Relaxed crystal structures

K2PtP2 (Cmcm), relaxed in r2SCAN+rVV10:
{"group": "Cmcm", "cell": {"a": 9.988, "b": 7.811, "c": 6.159}, "sites": [["K", "8g", 0.3028, 0.0691, 0.25], ["Pt", "4c", 0, 0.9464, 0.25], ["P", "8f", 0, 0.2273, 0.0646]]}

ThRu2P2 (Pnma), relaxed in r2SCAN:
{"group": "Pnma", "cell": {"a": 8.787, "b": 4.009, "c": 10.008}, "sites": [["Th", "4c", 0.2465, 0.25, 0.1714], ["Ru", "4c", 0.0334, 0.25, 0.8988], ["Ru", "4c", 0.0868, 0.25, 0.4537], ["P", "4c", 0.3433, 0.25, 0.4447], ["P", "4c", 0.4753, 0.25, 0.8299]]}

ThOs2P2 (P4/nmm), relaxed in r2SCAN+rVV10:
{"group": "P4/nmm", "origin": 2, "cell": {"a": 4.208, "c": 9.379}, "sites": [["Th", "2c", 0.25, 0.25, 0.2592], ["Os", "2a", 0.75, 0.25, 0], ["Os", "2c", 0.25, 0.25, 0.6179], ["P", "2b", 0.75, 0.25, 0.5], ["P", "2c", 0.25, 0.25, 0.8716]]}

ThOs2P2 (Pnma), relaxed in r2SCAN+rVV10:
{"group": "Pnma", "cell": {"a": 7.558, "b": 4.161, "c": 10.472}, "sites": [["Th", "4c", 0.2348, 0.25, 0.1681], ["Os", "4c", 0.1108, 0.25, 0.4497], ["Os", "4c", 0.1288, 0.25, 0.8673], ["P", "4c", 0.4058, 0.25, 0.4676], ["P", "4c", 0.4688, 0.25, 0.8402]]}

SrIr2P2 (Pnma), relaxed in r2SCAN+rVV10:
{"group": "Pnma", "cell": {"a": 7.573, "b": 4.132, "c": 10.73}, "sites": [["Sr", "4c", 0.2255, 0.25, 0.1691], ["Ir", "4c", 0.1063, 0.25, 0.4533], ["Ir", "4c", 0.1431, 0.25, 0.8699], ["P", "4c", 0.4001, 0.25, 0.4684], ["P", "4c", 0.4754, 0.25, 0.8385]]}

BaIr2P2 (P3221), relaxed in r2SCAN+rVV10:
{"group": "P3_221", "cell": {"a": 6.825, "c": 7.209}, "sites": [["Ba", "3a", 0.4054, 0, "2/3"], ["Ir", "3a", 0.8784, 0, "2/3"], ["Ir", "3b", 0.4923, 0, "1/6"], ["P", "6c", 0.1287, 0.7896, 0.041]]}

ThRu2P2 (Pnma), relaxed in r2SCAN+rVV10:
{"group": "Pnma", "cell": {"a": 7.534, "b": 4.143, "c": 10.447}, "sites": [["Th", "4c", 0.2343, 0.25, 0.1689], ["Ru", "4c", 0.1107, 0.25, 0.4506], ["Ru", "4c", 0.1318, 0.25, 0.8684], ["P", "4c", 0.4045, 0.25, 0.4698], ["P", "4c", 0.4695, 0.25, 0.8408]]}

ThFe2P2 (Pnma), relaxed in r2SCAN+rVV10:
{"group": "Pnma", "cell": {"a": 7.247, "b": 3.976, "c": 10.058}, "sites": [["Th", "4c", 0.2413, 0.25, 0.1738], ["Fe", "4c", 0.1115, 0.25, 0.4542], ["Fe", "4c", 0.1327, 0.25, 0.8746], ["P", "4c", 0.4027, 0.25, 0.4716], ["P", "4c", 0.4584, 0.25, 0.8486]]}

SrIr2P2 (P3221), relaxed in r2SCAN+rVV10:
{"group": "P3_221", "cell": {"a": 6.706, "c": 7.092}, "sites": [["Sr", "3a", 0.4, 0, "2/3"], ["Ir", "3a", 0.8705, 0, "2/3"], ["Ir", "3b", 0.4886, 0, "1/6"], ["P", "6c", 0.122, 0.7825, 0.042]]}

ThOs2P2 (I4/mmm), relaxed in r2SCAN+rVV10:
{"group": "I4/mmm", "cell": {"a": 4.048, "c": 10.488}, "sites": [["Th", "2a", 0, 0, 0], ["Os", "4d", 0, 0.5, 0.25], ["P", "4e", 0, 0, 0.3609]]}

ThOs2P2 (P3221), relaxed in r2SCAN+rVV10:
{"group": "P3_221", "cell": {"a": 6.59, "c": 7.136}, "sites": [["Th", "3a", 0.3979, 0, "2/3"], ["Os", "3a", 0.8586, 0, "2/3"], ["Os", "3b", 0.4763, 0, "1/6"], ["P", "6c", 0.1165, 0.7735, 0.0381]]}
